Relaxed structures: amorphous Hf48Sc23Al19La10 oxide

A learned potential made each cell by melting and quenching, and DFT then relaxed it at 0 K.

A cell of the glass, with its volume free (Al7Hf18La4O66Sc9), relaxed in r2SCAN+rVV10:
104
Lattice="10.9736 0 0 0 10.9736 0 0 0 10.9736" pbc="T T T"
O 5.932 4.403 0.32
O 1.039 4.14 0.44
O 2.623 0.418 0.533
O 1.569 7.409 0.475
Hf 5.157 8.196 0.452
Hf 10.401 7.418 0.611
Hf 7.668 1.808 0.676
O 4.354 2.32 0.799
Sc 4.72 0.327 0.874
Sc 2.317 2.454 1.1
O 4.181 6.494 1.056
Sc 1.936 9.508 1.083
O 10.883 9.45 1.18
Hf 2.26 5.696 1.436
O 9.451 1.757 1.539
O 7.04 0.042 1.64
Sc 10.437 3.618 1.631
Hf 8.107 9.181 1.743
O 3.999 9.336 1.703
Al 5.165 3.649 1.75
O 6.444 8.185 1.979
O 0.053 5.851 2.061
O 9.002 7.406 2.072
O 3.271 3.934 2.208
O 6.641 2.608 2.289
O 0.858 2.456 2.492
O 8.804 4.391 2.49
O 4.591 0.73 2.917
La 10.824 0.363 3.032
O 1.909 10.218 2.999
Al 9.334 6.011 3.078
O 5.421 4.539 3.332
O 2.68 6.166 3.318
Sc 6.477 0.7 3.499
O 8.918 9.763 3.512
La 5.391 6.904 3.695
Hf 3.701 10.116 3.868
Hf 7.389 3.947 3.965
O 7.672 6.06 4.023
Hf 3.318 4.289 4.249
O 10.055 6.891 4.435
O 5.87 9.959 4.418
Al 9.647 8.584 4.615
O 7.337 2.031 4.771
O 3.637 8.331 4.898
O 9.18 4.206 5.102
O 1.556 4.413 5.088
O 0.254 9.173 5.069
O 0.068 1.072 5.229
La 1.352 6.894 5.238
O 3.136 0.081 5.544
O 4.238 2.938 5.481
O 4.036 5.688 5.533
O 6.095 7.602 5.825
O 6.763 4.524 5.937
Al 6.701 9.308 5.872
Sc 8.506 5.911 6.004
O 8.52 8.437 6.007
La 10.923 3.217 6.121
Sc 1.002 10.664 6.226
O 7.797 10.779 6.208
Al 7.528 1.543 6.431
O 10.544 5.944 6.771
Hf 4.356 7.948 6.81
Hf 3.883 1.439 6.909
Hf 5.051 4.497 6.901
Al 8.938 9.768 7.116
O 2.314 8.158 7.277
O 5.493 9.584 7.329
O 6.02 1.432 7.364
O 8.9 2.112 7.378
O 1.858 1.147 7.482
O 10.516 10.186 7.673
O 3.764 3.233 7.92
O 4.522 6.242 7.898
O 8.361 5.514 8.22
O 8.029 9.653 8.582
Hf 10.34 5.828 8.709
O 10.964 3.728 8.809
O 4.072 0.668 8.869
O 5.889 4.374 8.866
Hf 6.373 10.838 8.899
O 1.469 5.765 9.005
Hf 9.607 2.158 9.206
Hf 1.894 7.778 9.204
Hf 2.039 0.58 9.426
O 10.745 7.75 9.414
Al 1.643 4.108 9.707
Sc 9.903 9.99 9.738
O 0.033 0.891 9.818
Sc 4.621 2.764 9.756
O 3.828 7.757 9.794
Hf 4.684 5.816 9.907
O 1.609 9.637 9.879
O 8.437 0.657 9.99
O 2.304 2.475 9.968
Hf 7.562 5.157 10.066
O 6.1 1.442 10.292
O 6.419 6.832 10.361
O 8.508 3.313 10.452
O 3.255 4.61 10.472
O 5.58 9.893 10.46
O 9.419 5.824 10.643
O 8.813 8.79 10.937

A cell of the glass, with its volume free (Al7Hf18La3O63Sc8), relaxed in r2SCAN+rVV10:
99
Lattice="10.8498 0 0 0 10.8498 0 0 0 10.8498" pbc="T T T"
O 9.253 1.794 0.12
O 1.187 1.496 0.27
O 0.197 4.104 0.306
Hf 2.032 10.656 0.704
O 5.551 4.613 0.842
Hf 7.345 5.699 0.773
Al 2.588 7.356 0.882
O 0.889 7.01 1.043
Hf 9.711 10.842 1.079
Sc 5.655 0.363 1.227
O 7.651 3.61 1.376
Hf 9.62 3.197 1.483
O 7.587 10.432 1.459
O 7.236 7.621 1.622
O 3.282 5.942 1.727
O 3.683 0.316 1.779
O 3.044 8.717 1.844
O 9.248 5.652 1.873
O 0.752 10.561 2.216
Al 6.045 3.705 2.34
O 6.02 1.935 2.608
O 5.597 9.515 2.654
O 9.438 9.462 2.701
O 9.717 1.606 2.799
O 0.246 3.817 2.865
O 6.682 5.301 2.968
La 4.934 6.916 3.107
Al 3.912 9.892 3.055
La 1.12 5.923 3.17
Hf 7.52 9.319 3.233
O 4.627 3.763 3.707
Hf 8.508 5.791 3.755
Sc 0.118 9.979 3.957
Hf 10.678 2.596 4.349
O 3.959 0.368 4.38
Hf 5.21 1.936 4.433
O 7.503 7.549 4.408
O 4.055 8.655 4.393
O 8.791 3.955 4.505
O 3.095 6.216 4.516
O 10.152 6.444 4.607
O 1.175 8.314 4.573
O 0.906 0.928 4.82
O 7.233 10.229 5.098
O 1.325 3.979 5.219
O 9.735 9.086 5.337
Hf 3.452 4.444 5.422
O 6.826 2.116 5.587
Hf 2.834 8.01 5.719
Al 10.713 7.632 5.786
Sc 2.637 0.789 5.861
O 3.849 2.502 5.94
O 5.166 5.191 6.099
Hf 7.991 8.663 6.253
O 10.197 2.626 6.358
Sc 8.204 3.532 6.448
O 1.213 6.668 6.55
O 2.42 9.78 6.64
Hf 6.976 0.585 6.988
O 9.531 5.053 7.034
Hf 0.574 4.402 7.141
O 9.626 7.703 7.333
O 2.666 4.536 7.397
O 3.782 7.2 7.417
O 7.074 7.213 7.365
O 5.706 10.062 7.544
O 8.441 10.083 7.607
Hf 5.484 6.001 7.837
O 2.832 1.1 7.938
Al 10.186 1.676 7.891
O 8.405 1.915 7.946
O 7.195 4.645 7.872
O 5.642 1.785 8.047
O 0.162 0.148 8.108
Sc 3.805 2.908 8.221
Al 1.88 10.356 8.297
Hf 8.547 6.179 8.406
Hf 2.018 6.897 8.483
O 0.382 2.921 8.604
O 1.13 8.621 8.582
O 0.482 5.693 8.944
Hf 9.989 9.299 8.932
Sc 4.743 0.059 9.096
O 4.899 4.53 9.063
O 2.906 10.164 9.747
La 7.059 2.868 9.768
O 9.206 7.554 9.917
O 2.785 3.425 9.985
O 6.652 6.789 9.96
Al 1.129 2.95 10.224
O 8.619 4.997 10.164
O 3.141 6.769 10.151
O 8.615 10.077 10.176
O 5.369 1.511 10.518
O 5.614 9.7 10.507
Hf 7.256 8.729 10.741
O 0.172 9.854 10.676
Sc 3.819 4.892 10.773
Sc 10.453 5.996 10.813

A cell of the glass, with its volume free (Al7Hf17La4O64Sc9), relaxed in r2SCAN+rVV10:
101
Lattice="10.7645 0 0 0 10.7645 0 0 0 10.7645" pbc="T T T"
O 8.682 6.128 0.122
O 5.231 6.178 0.083
O 5.549 0.603 0.383
Hf 8.404 8.162 0.376
O 0.165 1.818 0.525
O 6.459 8.911 0.49
O 5.459 3.234 0.579
O 2.591 6.246 0.621
O 3.281 8.784 0.585
O 2.648 3.333 1.043
O 0.377 5.005 1.201
O 0.976 9.781 1.325
O 8.894 9.833 1.322
Hf 4.162 1.907 1.49
Hf 6 4.853 1.644
Hf 6.999 10.542 1.622
O 8.139 1.496 1.655
Hf 4.253 7.224 1.7
Al 2.17 4.917 1.766
O 7.898 4.161 1.903
Hf 9.418 5.466 2.041
O 6.259 6.784 2.346
O 9.239 7.477 2.268
O 4.029 5.246 2.351
La 10.29 0.752 2.505
Hf 2.502 9.429 2.556
O 5.863 1.192 2.729
O 3.467 0.391 2.833
O 4.637 8.851 2.97
O 2.491 7.504 3.107
Hf 7.357 2.531 3.207
O 3.69 2.7 3.391
O 7.091 9.613 3.433
O 5.939 3.997 3.493
O 0.883 2.289 3.669
O 1.893 4.988 3.667
Al 9.272 8.421 3.782
O 9.653 4.889 3.92
O 1.412 10.3 4.023
O 8.991 2.059 4.212
Hf 6.261 7.797 4.15
Hf 3.995 4.434 4.309
Sc 5.307 10.637 4.261
Hf 2.501 1.376 4.471
O 9.542 10.052 4.519
O 4.851 6.41 4.639
O 0.06 7.855 4.58
O 8.172 7.43 4.746
Hf 0.327 3.856 4.8
Hf 1.812 6.761 4.926
O 6.549 1.454 5.093
O 4.049 0.614 5.591
O 2.488 3.183 5.631
O 5.541 9.011 5.614
Sc 8.455 0.83 5.761
Hf 0.422 9.683 5.76
O 0.447 5.646 5.91
O 5.146 4.034 5.987
O 3.037 5.592 6.239
Sc 9.459 6.651 6.172
O 2.126 8.402 6.207
O 1.608 0.59 6.319
Al 6.051 2.569 6.367
O 10.417 2.967 6.474
Sc 5.011 6.157 6.639
O 10.076 0.322 6.973
O 7.718 2.554 7.046
O 6.846 6.818 6.989
O 7.759 10.098 7.027
O 10.162 8.364 7.105
Al 0.552 1.659 7.386
Sc 3.547 0.579 7.513
Hf 3.298 3.778 7.451
Sc 6.275 8.875 7.484
O 4.83 2.235 7.677
Al 9.115 3.454 7.849
O 9.301 5.29 7.778
Al 2.793 8.265 7.817
O 4.389 7.595 8.086
O 2.202 2.093 8.182
O 4.785 4.948 8.375
Hf 9.199 9.662 8.388
O 5.259 10.428 8.441
O 2.731 9.794 8.715
O 10.395 2.487 8.81
O 1.858 7.411 9.05
O 2.201 4.535 9.065
La 7.115 5.762 9.069
O 7.819 8.305 9.075
O 8.016 3.668 9.333
O 0.204 10.656 9.332
La 6.55 1.942 9.478
O 8.431 0.487 9.6
La 0.163 5.844 9.604
Sc 3.557 6.063 9.621
Al 9.95 1.245 9.992
O 10.259 8.252 10.07
Hf 1.296 9.215 10.216
Sc 4.506 9.999 10.22
Sc 1.788 2.455 10.263
O 3.115 0.96 10.699

A cell of the glass, with its volume free (Al7Hf18La3O63Sc8), relaxed in r2SCAN+rVV10:
99
Lattice="10.8339 0 0 0 10.8339 0 0 0 10.8339" pbc="T T T"
O 1.228 4.239 0.403
O 3.223 10.627 0.397
La 4.868 7.886 0.58
Al 0.62 2.535 0.864
O 2.391 7.984 0.91
O 6.142 9.804 0.883
Sc 4.002 1.553 1.038
O 9.465 6.274 1.046
O 10.62 0.064 1.099
O 3.979 3.658 1.078
Hf 1.521 9.816 1.249
Al 9.217 8.058 1.326
Hf 0.896 6.437 1.453
Sc 8.025 2.6 1.612
O 0.098 8.291 1.656
O 2.015 2.048 1.809
O 9.997 2.602 1.863
O 2.81 5.96 2.42
O 7.995 0.908 2.6
Sc 2.517 3.901 2.596
O 4.836 0.994 2.736
O 8.287 8.559 2.66
O 0.607 4.755 2.845
Sc 9.928 0.533 2.93
O 8.2 4.083 2.975
O 4.77 8.084 3.009
La 6.462 9.908 3.221
O 1.28 10.463 3.205
Hf 10.003 3.825 3.811
Hf 3.487 6.942 4.015
O 0.133 7.535 4.04
O 10.642 1.98 4.285
O 3.03 2.909 4.317
O 7.301 6.596 4.256
Al 0.699 9.235 4.321
Sc 8.91 7.855 4.42
O 6.22 2.892 4.494
O 9.771 9.943 4.461
Hf 4.621 1.635 4.575
Sc 7.089 4.667 4.563
Sc 1.588 1.265 4.872
O 2.3 8.379 4.876
O 4.824 5.851 5.098
O 9.899 5.4 5.203
O 2.182 5.701 5.211
O 3.327 0.261 5.307
O 6.044 0.387 5.408
O 7.271 8.853 5.43
O 8.555 3.334 5.677
Hf 0.674 6.815 5.948
Hf 6.238 7.14 5.899
O 0.946 10.241 5.881
Hf 7.123 1.998 6.196
O 9.867 8.028 6.293
O 4.734 8.671 6.298
O 1.657 2.368 6.535
La 3.212 4.206 6.564
O 7.208 5.432 6.57
Hf 2.898 9.539 6.551
O 5.021 2.481 6.651
Hf 9.836 10.075 6.654
O 8.08 0.283 6.794
Hf 9.085 4.883 7.053
Hf 6.336 9.872 7.135
O 1.84 7.868 7.446
O 0.178 5.558 7.465
O 6.773 7.877 7.72
O 10.536 0.63 8.035
O 4.906 0.192 8.14
O 2.336 10.762 8.115
O 7.154 2.485 8.21
Hf 1.394 1.734 8.393
O 9.651 3.477 8.465
O 9.558 9.189 8.459
Hf 5.167 2.195 8.702
O 1.843 3.86 8.701
O 4.559 4.077 8.777
O 8.892 6 9.045
O 7.004 9.881 9.109
Hf 8.072 8.036 9.213
Sc 0.169 4.854 9.338
Al 8.422 2.655 9.427
O 3.816 8.883 9.38
Al 3.568 10.652 9.418
Hf 2.072 7.86 9.478
O 3.284 1.781 9.582
Hf 10.096 10.618 9.936
O 3.382 6.284 9.998
O 0.329 1.801 10.147
O 0.985 9.527 10.068
Hf 3.188 4.368 10.195
O 0.702 6.566 10.237
O 8.405 1.124 10.379
Al 6.889 0.042 10.563
O 5.784 1.479 10.586
O 8.058 3.852 10.722
Al 8.262 5.614 10.723
O 7.064 6.911 10.71
O 8.859 9.115 10.816

A cell of the glass, with its volume free (Al7Hf17La4O64Sc9), relaxed in r2SCAN+rVV10:
101
Lattice="10.7297 0 0 0 10.7297 0 0 0 10.7297" pbc="T T T"
O 4.639 9.149 0.015
O 2.58 4.217 0.095
Al 10.068 4.748 0.122
O 6.911 10.368 0.167
O 2.535 7.849 0.342
Sc 0.438 7.9 0.739
O 4.636 2.402 0.795
O 7.568 2.075 0.88
O 6.465 4.442 0.868
Hf 2.904 10.006 0.929
O 10.145 1.654 1.041
Hf 4.346 7.206 1.191
Hf 7.85 8.689 1.254
Sc 5.878 0.999 1.417
O 1.911 1.143 1.368
O 6.396 7.061 1.697
O 4.21 5.3 1.839
O 10.01 4.495 1.885
O 1.178 9.473 1.923
O 9.314 7.563 2.009
O 8.908 10.36 2.069
O 4.172 0.211 2.286
Sc 8.817 2.857 2.318
La 2.74 3.255 2.353
O 1.056 6.725 2.397
Hf 0.269 0.548 2.652
O 3.768 8.426 2.727
Hf 6.184 4.928 2.767
O 6.596 9.275 2.954
Hf 10.04 6.068 3.214
O 7.952 5.849 3.383
O 6.278 0.954 3.497
O 1.002 2.272 3.521
O 7.239 3.353 3.564
O 9.337 1.51 3.686
Sc 1.834 8.228 3.701
Hf 8.039 0.005 3.903
O 4.746 3.749 3.854
Hf 4.695 9.958 3.962
Hf 7.034 7.531 4.1
O 5.423 6.286 4.217
O 0.461 10.079 4.347
O 8.608 8.888 4.402
O 0.188 7.359 4.777
O 2.911 9.716 4.78
O 10.317 4.802 4.881
Hf 5.956 2.473 5
O 2.193 4.325 5.067
O 2.755 6.82 5.176
Hf 4.045 5.227 5.307
Hf 0.691 2.874 5.447
O 5.977 8.841 5.539
O 5.047 0.605 5.662
O 8.01 6.882 5.778
Al 1.537 10.392 5.786
O 7.689 0.401 5.953
O 1.874 1.385 5.993
Hf 9.635 8.442 6.024
Hf 1.105 5.94 6.078
O 4.448 3.229 6.26
O 9.746 2.322 6.436
O 6.887 3.394 6.539
Al 6.237 10.301 6.619
La 8.867 4.596 6.919
O 5.245 5.676 6.93
O 10.667 10.051 6.865
O 0.592 4.215 7.163
O 10.292 6.897 7.242
Sc 6.575 7.252 7.183
O 2.336 9.852 7.382
Sc 9.113 0.851 7.495
Al 5.437 4.009 7.581
O 8.336 8.914 7.608
La 3.65 1.22 7.68
O 2.318 5.947 7.774
O 5.834 0.021 8.286
O 5.382 8.333 8.267
O 7.864 6.247 8.401
O 1.878 2.195 8.619
O 3.933 3.753 8.648
Al 0.927 10.04 8.551
La 3.161 7.882 8.726
Hf 1.887 4.165 8.818
Hf 9.337 7.759 9.04
O 8.191 1.721 9.079
O 10.431 0.472 9.192
O 6.263 3.888 9.171
O 0.607 8.426 9.162
Al 6.019 9.417 9.575
O 2.212 10.55 9.853
O 0.302 3.629 9.982
Al 7.524 3.014 10.069
O 4.897 6.232 10.136
O 7.315 7.978 10.107
O 8.523 4.419 10.19
Sc 6.987 5.931 10.239
Sc 0.953 1.67 10.315
O 10.207 6.414 10.37
Hf 4.586 4.188 10.571
O 9.433 9.136 10.634
Sc 8.866 0.482 10.678

A cell of the glass, with its volume free (Al7Hf18La4O63Sc7), relaxed in r2SCAN+rVV10:
99
Lattice="10.7432 0 0 0 10.7432 0 0 0 10.7432" pbc="T T T"
O 6.88 5.621 0.05
O 2.891 2.686 0.245
O 5.898 0.253 0.347
O 8.332 1.66 0.269
Al 0.714 4.4 0.325
O 3.33 0.022 0.543
O 0.2 2.66 0.514
O 9.783 5.112 0.505
O 4.489 6.883 0.529
Hf 8.472 6.654 0.57
O 0.023 10.573 0.583
O 6.515 8.346 0.663
O 9.352 8.495 0.666
Hf 1.66 0.982 0.823
Hf 4.399 9.099 0.951
O 4.422 4.578 1.49
O 1.724 4.828 1.796
O 4.764 2.043 1.996
O 2.923 8.199 2.035
Al 3.369 3.199 2.121
O 7.852 10.208 2.053
Sc 6.598 1.235 2.306
Hf 3.673 6.281 2.282
Hf 9.879 9.69 2.346
O 2.07 1.959 2.492
La 9.497 3.039 2.495
O 7.299 3.164 2.51
O 7.941 6.717 2.586
O 5.237 9.822 2.695
O 1.28 10.175 2.874
O 10.724 7.811 3.008
Hf 6.861 8.558 3.033
O 9.992 0.855 3.179
O 5.219 6.859 3.454
O 10.108 5.305 3.692
O 3.272 3.963 3.793
Al 9.292 6.956 3.838
Hf 1.748 8.447 3.815
Hf 1.293 4.898 3.895
O 8.696 8.766 3.928
O 2.492 6.553 4.016
Hf 1.139 1.053 4.109
La 6.691 4.81 4.141
O 6.335 1.022 4.238
O 0.558 2.976 4.252
Sc 4.671 10.641 4.559
O 3.429 9.053 4.788
O 3.086 1.233 4.904
O 6.144 8.782 4.973
O 8.181 3.134 5.231
O 8.338 6.356 5.287
Hf 4.451 7.41 5.576
O 0.614 8.793 5.583
Hf 3.223 3.134 5.719
O 5.259 3.076 5.789
O 0.249 0.666 5.944
O 1.688 4.641 5.879
O 5.274 5.618 5.949
Hf 6.957 1.775 6.037
O 8.324 0.18 6.313
Al 9.954 9.919 6.332
La 10.245 3.227 6.401
O 5.546 0.13 6.562
O 2.74 7.242 6.721
Hf 7.029 9.36 6.758
O 8.884 8.516 6.939
O 1.84 2.214 7.085
Al 1.573 8.574 7.158
O 10.389 5.359 7.348
Hf 8.812 6.468 7.262
O 5.325 8.135 7.27
O 2.661 10.035 7.374
Al 1.349 0.548 7.544
O 3.494 4.033 7.613
Hf 5.513 4.379 7.583
Sc 1.677 5.74 7.738
O 6.75 2.708 7.827
O 7.363 5.286 7.844
O 0.233 9.894 7.86
Hf 4.475 10.233 8.224
O 0.862 7.527 8.449
O 9.597 2.529 8.504
O 4.057 1.314 8.837
O 6.531 9.58 8.753
Sc 2.466 2.875 8.936
O 4.882 5.785 8.997
O 1.278 1.137 9.329
O 8.715 7.185 9.286
O 8.974 10.282 9.326
Sc 5.669 7.568 9.376
Sc 10.156 8.657 9.404
O 1.471 4.585 9.482
La 7.903 3.659 9.706
O 4.182 8.876 9.66
Hf 9.931 1.171 9.896
O 5.489 3.506 9.997
Hf 4.713 1.769 10.714
Al 5.143 5.18 10.702
Sc 7.541 9.994 10.682
